Relaxed structures from a DFT study of the reaction AlCH3(g) → AlCH3* (adsorption of a growth species) on H-covered GaN(0001)-2×2 with N adatoms

They can include metastable forms and reference structures, such as a clean host or a free molecule. Learned potentials proposed many of the starting structures, and made any amorphous part.

A slab (AlB3CF9Ga48H18N51), relaxed in r2SCAN+rVV10 with the first 45 atoms held:
131
Lattice="11.0051 0 0 -5.5026 9.5307 0 0 0 27.5" pbc="T T F"
F 3.091 1.156 6
F 8.459 2.099 6
F -0.544 3.099 6
F -2.412 4.332 6
F 2.956 5.276 6
F 4.958 6.276 6
F 3.091 7.509 6
F -2.546 8.453 6
F -0.544 9.453 6
B 3.668 0 6.457
B -1.834 3.177 6.457
B 3.668 6.354 6.457
H 9.171 0 6.987
H 0.917 1.588 6.987
H 6.42 1.588 6.987
H 3.668 3.177 6.987
H 0.917 4.765 6.987
H 6.42 4.765 6.987
H -1.834 6.354 6.987
H -4.585 7.942 6.987
H 0.917 7.942 6.987
N 3.668 0 7.997
N 9.171 0 7.997
N 0.917 1.588 7.997
N 6.42 1.588 7.997
N -1.834 3.177 7.997
N 3.668 3.177 7.997
N 0.917 4.765 7.997
N 6.42 4.765 7.997
N -1.834 6.354 7.997
N 3.668 6.354 7.997
N -4.585 7.942 7.997
N 0.917 7.942 7.997
Ga 1.834 0 8.635
Ga 7.337 0 8.635
Ga -0.917 1.588 8.635
Ga 4.586 1.588 8.635
Ga 1.834 3.177 8.635
Ga 7.337 3.177 8.635
Ga -0.917 4.765 8.635
Ga 4.585 4.765 8.635
Ga -3.668 6.354 8.635
Ga 1.834 6.354 8.635
Ga -0.917 7.942 8.635
Ga 4.585 7.942 8.635
N 7.344 0.013 10.574
N 4.591 1.593 10.571
N 10.075 1.584 10.586
N 1.832 3.178 10.569
N 7.342 3.164 10.586
N -0.919 4.764 10.581
N 4.585 4.756 10.576
N -3.664 6.357 10.569
N 1.832 6.352 10.575
N -0.917 7.94 10.576
N 4.587 7.952 10.57
N -3.675 9.527 10.578
Ga 3.671 0.011 11.217
Ga 0.903 1.585 11.209
Ga 3.672 3.164 11.23
Ga 0.91 4.77 11.222
Ga 6.425 4.755 11.2
Ga -1.825 6.352 11.226
Ga 3.679 6.363 11.212
Ga 6.407 7.942 11.232
Ga 0.922 7.952 11.204
Ga 6.407 1.59 11.253
Ga -1.83 3.178 11.252
Ga 3.675 9.52 11.257
N 0.889 1.585 13.13
N 6.431 4.75 13.118
N 0.932 7.967 13.119
N 3.67 0.019 13.167
N 6.385 1.594 13.205
N -1.821 3.189 13.25
N 3.661 3.156 13.169
N 0.908 4.777 13.167
N -1.816 6.355 13.173
N 3.689 6.365 13.157
N 6.405 7.931 13.17
N 3.685 9.5 13.209
Ga 1.818 0.009 13.766
Ga 7.341 0.01 13.836
Ga 1.812 3.16 13.768
Ga 7.304 3.178 13.824
Ga 4.601 4.756 13.756
Ga 7.334 6.333 13.766
Ga 1.844 6.384 13.753
Ga -0.888 7.964 13.77
Ga 10.096 1.547 13.855
Ga 4.553 1.589 13.923
Ga -0.891 4.809 13.865
Ga 4.6 7.915 13.931
N 1.779 0.032 15.664
N 7.337 0.033 15.728
N 1.767 3.146 15.664
N 4.643 4.725 15.653
N 7.347 6.287 15.661
N 1.839 6.411 15.657
N -0.854 7.971 15.685
N 10.074 1.553 15.829
N 7.321 3.175 15.784
N 4.488 1.596 15.985
N -0.873 4.841 16.039
N 4.641 7.854 15.974
Ga -1.834 3.177 16.141
Ga 3.557 3.309 16.403
Ga 1.111 4.793 16.422
Ga 6.414 4.774 16.445
Ga 3.623 6.193 16.407
Ga -1.908 6.532 16.431
Ga -4.419 7.914 16.406
Ga 0.957 7.979 16.36
Ga -1.945 9.408 16.424
Ga 0.921 1.584 16.457
Ga 6.411 1.566 16.524
Ga 3.638 9.475 16.682
N 2.763 4.771 17.63
N -2.758 7.948 17.638
H 1.046 1.602 18.022
H 6.359 4.872 18.009
H 1.096 7.963 17.984
N 6.706 1.368 18.352
H 2.77 4.769 18.646
H -2.769 7.952 18.654
Al 2.283 9.529 18.797
H 6.108 1.868 18.997
H 2.874 7.798 20.605
C 2.481 8.818 20.607
H 1.531 8.807 21.148
H 3.18 9.427 21.188

A slab (AlB3CF9Ga48H18N51), relaxed in r2SCAN+rVV10 with the first 45 atoms held:
131
Lattice="11.0051 0 0 -5.5026 9.5307 0 0 0 27.5" pbc="T T F"
F 3.091 1.156 6
F 8.459 2.099 6
F -0.544 3.099 6
F -2.412 4.332 6
F 2.956 5.276 6
F 4.958 6.276 6
F 3.091 7.509 6
F -2.546 8.453 6
F -0.544 9.453 6
B 3.668 0 6.457
B -1.834 3.177 6.457
B 3.668 6.354 6.457
H 9.171 0 6.987
H 0.917 1.588 6.987
H 6.42 1.588 6.987
H 3.668 3.177 6.987
H 0.917 4.765 6.987
H 6.42 4.765 6.987
H -1.834 6.354 6.987
H -4.585 7.942 6.987
H 0.917 7.942 6.987
N 3.668 0 7.997
N 9.171 0 7.997
N 0.917 1.588 7.997
N 6.42 1.588 7.997
N -1.834 3.177 7.997
N 3.668 3.177 7.997
N 0.917 4.765 7.997
N 6.42 4.765 7.997
N -1.834 6.354 7.997
N 3.668 6.354 7.997
N -4.585 7.942 7.997
N 0.917 7.942 7.997
Ga 1.834 0 8.635
Ga 7.337 0 8.635
Ga -0.917 1.588 8.635
Ga 4.586 1.588 8.635
Ga 1.834 3.177 8.635
Ga 7.337 3.177 8.635
Ga -0.917 4.765 8.635
Ga 4.585 4.765 8.635
Ga -3.668 6.354 8.635
Ga 1.834 6.354 8.635
Ga -0.917 7.942 8.635
Ga 4.585 7.942 8.635
N 7.342 0 10.575
N 4.585 1.595 10.572
N 10.09 1.579 10.58
N 1.836 3.189 10.573
N 7.333 3.162 10.573
N -0.912 4.771 10.573
N 4.574 4.759 10.583
N 1.83 6.34 10.581
N -3.665 6.367 10.565
N -0.915 7.94 10.58
N 4.585 7.947 10.572
N -3.67 9.53 10.583
Ga 3.676 0.009 11.225
Ga 0.923 1.598 11.214
Ga 6.404 1.582 11.233
Ga -1.827 3.182 11.212
Ga 3.667 3.164 11.245
Ga 6.422 4.764 11.177
Ga -1.826 6.348 11.229
Ga 3.666 6.367 11.228
Ga 0.923 7.93 11.214
Ga 6.404 7.95 11.234
Ga 3.678 9.522 11.242
Ga 0.905 4.766 11.26
N 0.933 1.615 13.134
N 6.432 4.767 13.082
N 0.933 7.919 13.134
N 3.686 0.017 13.186
N 6.391 1.572 13.182
N -1.828 3.185 13.159
N 3.67 3.153 13.2
N 0.884 4.765 13.215
N -1.829 6.347 13.169
N 3.672 6.379 13.191
N 6.391 7.957 13.182
N 3.684 9.514 13.195
Ga 7.325 3.183 13.744
Ga 4.616 4.767 13.732
Ga 7.323 6.348 13.75
Ga 1.83 0.027 13.777
Ga -0.89 1.596 13.777
Ga 1.83 6.344 13.849
Ga -0.89 7.939 13.778
Ga 1.828 9.505 13.783
Ga 4.586 1.584 13.924
Ga 1.828 3.188 13.856
Ga -0.955 4.764 13.906
Ga 4.586 7.945 13.924
N 7.291 3.188 15.641
N 4.665 4.766 15.616
N 7.29 6.344 15.646
N 1.826 0.057 15.68
N -0.851 1.598 15.686
N -0.85 7.935 15.687
N 1.824 9.475 15.685
N 1.831 3.213 15.789
N 1.833 6.318 15.782
N -1.053 4.766 15.954
N 4.592 1.585 16.112
N 4.592 7.949 16.11
Ga 9.1 0.15 16.445
Ga 0.943 1.61 16.44
Ga 6.581 1.572 16.436
Ga 9.057 3.03 16.402
Ga 3.653 3.345 16.434
Ga 6.446 4.765 16.364
Ga 3.654 6.19 16.432
Ga -1.947 6.503 16.402
Ga 0.944 7.919 16.439
Ga -4.424 7.962 16.435
Ga -1.906 9.383 16.446
Ga 0.814 4.767 16.579
N 8.247 1.602 17.647
N -2.758 7.934 17.647
H 6.479 4.762 17.944
H 0.944 1.562 18.023
N 3.465 4.772 18
H 0.95 7.955 18.024
H 4.325 4.773 18.549
H 8.253 1.621 18.663
H -2.753 7.916 18.663
Al 1.809 4.787 18.815
C 1.641 4.783 20.759
H 1.564 3.754 21.126
H 0.747 5.308 21.102
H 2.508 5.235 21.247

A slab (AlB3CF9Ga48H18N51), relaxed in r2SCAN+rVV10 with the first 45 atoms held:
131
Lattice="11.0051 0 0 -5.5026 9.5307 0 0 0 27.5" pbc="T T F"
F 3.091 1.156 6
F 8.459 2.099 6
F -0.544 3.099 6
F -2.412 4.332 6
F 2.956 5.276 6
F 4.958 6.276 6
F 3.091 7.509 6
F -2.546 8.453 6
F -0.544 9.453 6
B 3.668 0 6.457
B -1.834 3.177 6.457
B 3.668 6.354 6.457
H 9.171 0 6.987
H 0.917 1.588 6.987
H 6.42 1.588 6.987
H 3.668 3.177 6.987
H 0.917 4.765 6.987
H 6.42 4.765 6.987
H -1.834 6.354 6.987
H -4.585 7.942 6.987
H 0.917 7.942 6.987
N 3.668 0 7.997
N 9.171 0 7.997
N 0.917 1.588 7.997
N 6.42 1.588 7.997
N -1.834 3.177 7.997
N 3.668 3.177 7.997
N 0.917 4.765 7.997
N 6.42 4.765 7.997
N -1.834 6.354 7.997
N 3.668 6.354 7.997
N -4.585 7.942 7.997
N 0.917 7.942 7.997
Ga 1.834 0 8.635
Ga 7.337 0 8.635
Ga -0.917 1.588 8.635
Ga 4.586 1.588 8.635
Ga 1.834 3.177 8.635
Ga 7.337 3.177 8.635
Ga -0.917 4.765 8.635
Ga 4.585 4.765 8.635
Ga -3.668 6.354 8.635
Ga 1.834 6.354 8.635
Ga -0.917 7.942 8.635
Ga 4.585 7.942 8.635
N 7.334 0.002 10.572
N 4.589 1.598 10.572
N 10.077 1.586 10.573
N 1.841 3.189 10.574
N 7.328 3.171 10.583
N -0.911 4.774 10.572
N 4.576 4.764 10.581
N 1.837 6.345 10.581
N -3.665 6.353 10.572
N -0.917 7.932 10.583
N 4.587 7.946 10.573
N -3.665 9.52 10.573
Ga 3.682 0.009 11.217
Ga 0.915 1.585 11.177
Ga 6.407 1.587 11.242
Ga -1.833 3.193 11.217
Ga 3.682 3.172 11.245
Ga 0.906 4.775 11.245
Ga 6.407 4.764 11.214
Ga -1.829 6.342 11.242
Ga 3.673 6.363 11.244
Ga 0.923 7.93 11.214
Ga 6.41 7.94 11.229
Ga 3.671 9.522 11.229
N 0.912 1.58 13.082
N 6.391 4.766 13.135
N 0.932 7.918 13.135
N 3.697 0.018 13.173
N 6.397 1.581 13.195
N -1.832 3.211 13.173
N 3.687 3.162 13.2
N 0.895 4.774 13.2
N -1.829 6.331 13.195
N 3.685 6.383 13.207
N 6.411 7.94 13.169
N 3.67 9.522 13.168
Ga 1.838 0.016 13.744
Ga -0.906 1.6 13.744
Ga 1.819 3.15 13.737
Ga 7.319 3.195 13.778
Ga 4.579 4.778 13.849
Ga 7.319 6.333 13.783
Ga -0.892 7.936 13.778
Ga 1.825 9.505 13.783
Ga 4.587 1.585 13.924
Ga -0.921 4.765 13.925
Ga 1.849 6.355 13.851
Ga 4.604 7.974 13.906
N 1.849 0.046 15.641
N -0.885 1.625 15.641
N 1.795 3.109 15.62
N 7.294 3.214 15.681
N 7.296 6.3 15.691
N -0.864 7.924 15.68
N 1.808 9.469 15.69
N 4.555 4.787 15.782
N 1.868 6.339 15.785
N 4.654 8.062 15.955
N 4.588 1.581 16.111
N -0.924 4.763 16.112
Ga 9.101 0.174 16.402
Ga 0.904 1.565 16.363
Ga 6.585 1.578 16.446
Ga 9.076 3.048 16.436
Ga 3.534 3.273 16.432
Ga 1.07 4.697 16.434
Ga 6.386 4.753 16.439
Ga -1.926 6.492 16.446
Ga 0.923 7.908 16.441
Ga -4.4 7.968 16.402
Ga -1.899 9.384 16.435
Ga 3.721 6.444 16.579
N 8.269 1.592 17.647
N -2.755 7.957 17.647
H 0.885 1.534 17.944
N 2.399 4.147 18.001
H 6.413 4.724 18.024
H 0.879 7.925 18.024
H 1.971 3.401 18.549
H 8.283 1.579 18.663
H -2.773 7.963 18.663
Al 3.243 5.572 18.816
C 3.33 5.71 20.761
H 4.219 6.243 21.104
H 2.462 6.263 21.136
H 3.317 4.727 21.239

A slab (AlB3CF9Ga48H18N51), relaxed in r2SCAN+rVV10 with the first 45 atoms held:
131
Lattice="11.0051 0 0 -5.5026 9.5307 0 0 0 27.5" pbc="T T F"
F 3.091 1.156 6
F 8.459 2.099 6
F -0.544 3.099 6
F -2.412 4.332 6
F 2.956 5.276 6
F 4.958 6.276 6
F 3.091 7.509 6
F -2.546 8.453 6
F -0.544 9.453 6
B 3.668 0 6.457
B -1.834 3.177 6.457
B 3.668 6.354 6.457
H 9.171 0 6.987
H 0.917 1.588 6.987
H 6.42 1.588 6.987
H 3.668 3.177 6.987
H 0.917 4.765 6.987
H 6.42 4.765 6.987
H -1.834 6.354 6.987
H -4.585 7.942 6.987
H 0.917 7.942 6.987
N 3.668 0 7.997
N 9.171 0 7.997
N 0.917 1.588 7.997
N 6.42 1.588 7.997
N -1.834 3.177 7.997
N 3.668 3.177 7.997
N 0.917 4.765 7.997
N 6.42 4.765 7.997
N -1.834 6.354 7.997
N 3.668 6.354 7.997
N -4.585 7.942 7.997
N 0.917 7.942 7.997
Ga 1.834 0 8.635
Ga 7.337 0 8.635
Ga -0.917 1.588 8.635
Ga 4.586 1.588 8.635
Ga 1.834 3.177 8.635
Ga 7.337 3.177 8.635
Ga -0.917 4.765 8.635
Ga 4.585 4.765 8.635
Ga -3.668 6.354 8.635
Ga 1.834 6.354 8.635
Ga -0.917 7.942 8.635
Ga 4.585 7.942 8.635
N 1.831 0 10.581
N 7.346 0.008 10.573
N 4.591 1.592 10.573
N 10.079 1.578 10.581
N 1.832 3.181 10.575
N 7.337 3.164 10.583
N -0.913 4.768 10.573
N 4.575 4.755 10.573
N -3.658 6.364 10.565
N 1.825 6.351 10.581
N -0.917 7.941 10.584
N 4.587 7.95 10.573
Ga 3.672 0.011 11.225
Ga 0.904 1.587 11.213
Ga 6.409 1.58 11.245
Ga -1.822 3.182 11.228
Ga 3.671 3.16 11.233
Ga 0.904 4.769 11.241
Ga 6.418 4.766 11.176
Ga -1.819 6.345 11.233
Ga 3.67 6.362 11.211
Ga 6.41 7.947 11.229
Ga 0.923 7.952 11.214
Ga 3.675 9.521 11.259
N 0.89 1.591 13.134
N 6.415 4.777 13.081
N 0.932 7.97 13.135
N 3.675 0.024 13.186
N 6.398 1.578 13.201
N 3.669 3.144 13.182
N -1.815 3.193 13.19
N 0.895 4.771 13.194
N -1.807 6.337 13.182
N 3.672 6.363 13.159
N 6.412 7.944 13.169
N 3.684 9.502 13.215
Ga 7.323 3.205 13.731
Ga 4.597 4.758 13.743
Ga 7.339 6.339 13.749
Ga 1.818 0.022 13.777
Ga 10.081 1.58 13.847
Ga 1.815 3.159 13.782
Ga 1.827 6.38 13.776
Ga -0.892 7.953 13.776
Ga 7.35 0 13.855
Ga 4.582 1.587 13.922
Ga -0.915 4.767 13.923
Ga 4.604 7.909 13.905
N 7.298 3.246 15.615
N 4.618 4.732 15.64
N 7.351 6.309 15.645
N 1.795 0.055 15.687
N 1.791 3.14 15.685
N 1.81 6.416 15.684
N -0.864 7.964 15.679
N 7.37 0.015 15.79
N 10.057 1.571 15.779
N 4.654 7.824 15.954
N 4.58 1.593 16.113
N -0.915 4.776 16.108
Ga 0.882 1.601 16.437
Ga 6.574 1.66 16.433
Ga 9.037 3.084 16.429
Ga 3.575 3.308 16.435
Ga 1.083 4.779 16.443
Ga 6.406 4.788 16.362
Ga 3.598 6.182 16.4
Ga -1.898 6.504 16.433
Ga -4.399 7.919 16.4
Ga 0.922 7.975 16.44
Ga -1.926 9.395 16.446
Ga 3.721 9.442 16.576
N 2.766 4.766 17.646
N -2.755 7.933 17.647
H 6.388 4.813 17.943
H 0.9 1.622 18.023
N 7.912 2.214 17.997
H 0.881 7.948 18.023
H 7.486 2.961 18.546
H 2.779 4.782 18.662
H -2.772 7.928 18.663
Al 8.779 0.803 18.812
C 8.93 0.705 20.755
H 9.861 0.234 21.076
H 8.111 0.111 21.173
H 8.877 1.697 21.213

A slab (AlB3CF9Ga48H18N51), relaxed in r2SCAN+rVV10 with the first 45 atoms held:
131
Lattice="11.0051 0 0 -5.5026 9.5307 0 0 0 27.5" pbc="T T F"
F 3.091 1.156 6
F 8.459 2.099 6
F -0.544 3.099 6
F -2.412 4.332 6
F 2.956 5.276 6
F 4.958 6.276 6
F 3.091 7.509 6
F -2.546 8.453 6
F -0.544 9.453 6
B 3.668 0 6.457
B -1.834 3.177 6.457
B 3.668 6.354 6.457
H 9.171 0 6.987
H 0.917 1.588 6.987
H 6.42 1.588 6.987
H 3.668 3.177 6.987
H 0.917 4.765 6.987
H 6.42 4.765 6.987
H -1.834 6.354 6.987
H -4.585 7.942 6.987
H 0.917 7.942 6.987
N 3.668 0 7.997
N 9.171 0 7.997
N 0.917 1.588 7.997
N 6.42 1.588 7.997
N -1.834 3.177 7.997
N 3.668 3.177 7.997
N 0.917 4.765 7.997
N 6.42 4.765 7.997
N -1.834 6.354 7.997
N 3.668 6.354 7.997
N -4.585 7.942 7.997
N 0.917 7.942 7.997
Ga 1.834 0 8.635
Ga 7.337 0 8.635
Ga -0.917 1.588 8.635
Ga 4.586 1.588 8.635
Ga 1.834 3.177 8.635
Ga 7.337 3.177 8.635
Ga -0.917 4.765 8.635
Ga 4.585 4.765 8.635
Ga -3.668 6.354 8.635
Ga 1.834 6.354 8.635
Ga -0.917 7.942 8.635
Ga 4.585 7.942 8.635
N 7.341 0.001 10.568
N -0.914 1.585 10.578
N 4.586 1.597 10.57
N 1.841 3.191 10.578
N 7.329 3.172 10.575
N -0.905 4.771 10.581
N 4.573 4.759 10.582
N 1.833 6.337 10.586
N -3.67 6.358 10.568
N -0.918 7.934 10.577
N 4.588 7.945 10.571
N -3.672 9.529 10.578
Ga 3.676 0.009 11.216
Ga 0.926 1.598 11.209
Ga 6.406 1.585 11.228
Ga -1.834 3.184 11.205
Ga 6.406 4.765 11.204
Ga -1.834 6.346 11.225
Ga 3.674 6.364 11.236
Ga 0.921 7.931 11.201
Ga 6.408 7.947 11.233
Ga 3.679 9.522 11.23
Ga 3.676 3.166 11.257
Ga 0.913 4.763 11.268
N 0.937 1.613 13.13
N 6.394 4.766 13.12
N 0.928 7.926 13.118
N 3.686 0.009 13.16
N 6.402 1.575 13.166
N 3.685 3.147 13.209
N -1.839 3.192 13.157
N -1.846 6.338 13.172
N 3.681 6.388 13.195
N 6.404 7.95 13.176
N 3.689 9.526 13.169
N 0.901 4.759 13.258
Ga 1.839 0.02 13.766
Ga -0.891 1.601 13.761
Ga 7.31 3.185 13.752
Ga 4.574 4.769 13.83
Ga 7.305 6.338 13.775
Ga 1.853 6.385 13.824
Ga -0.898 7.937 13.761
Ga 1.836 9.511 13.761
Ga 4.6 1.561 13.933
Ga 1.868 3.148 13.859
Ga -0.97 4.763 13.865
Ga 4.6 7.97 13.922
N 1.836 0.065 15.665
N -0.857 1.632 15.659
N 7.287 3.201 15.656
N 4.557 4.783 15.724
N 7.282 6.314 15.689
N -0.864 7.901 15.657
N 1.842 9.46 15.657
N 1.873 3.171 15.833
N 1.846 6.368 15.785
N 4.635 1.496 15.974
N -1.003 4.766 16.038
N 4.63 8.032 15.984
Ga 0.918 4.766 16.141
Ga 9.115 0.164 16.401
Ga 6.584 1.548 16.409
Ga 9.053 3.023 16.421
Ga 6.367 4.747 16.357
Ga -1.949 6.508 16.431
Ga -4.422 7.977 16.424
Ga 0.912 7.951 16.444
Ga -1.89 9.374 16.407
Ga 0.918 1.583 16.456
Ga 3.695 6.352 16.524
Ga 3.732 3.176 16.681
N 8.248 1.583 17.629
N -2.749 7.953 17.638
H 0.835 1.482 18.02
H 6.305 4.614 17.982
H 0.848 8.044 18.009
N 3.73 5.999 18.351
H 8.246 1.577 18.645
H -2.745 7.965 18.654
Al 4.379 4.378 18.792
H 3.598 6.766 18.997
H 5.528 2.959 20.607
C 4.903 3.856 20.602
H 5.461 4.651 21.106
H 4.025 3.636 21.216
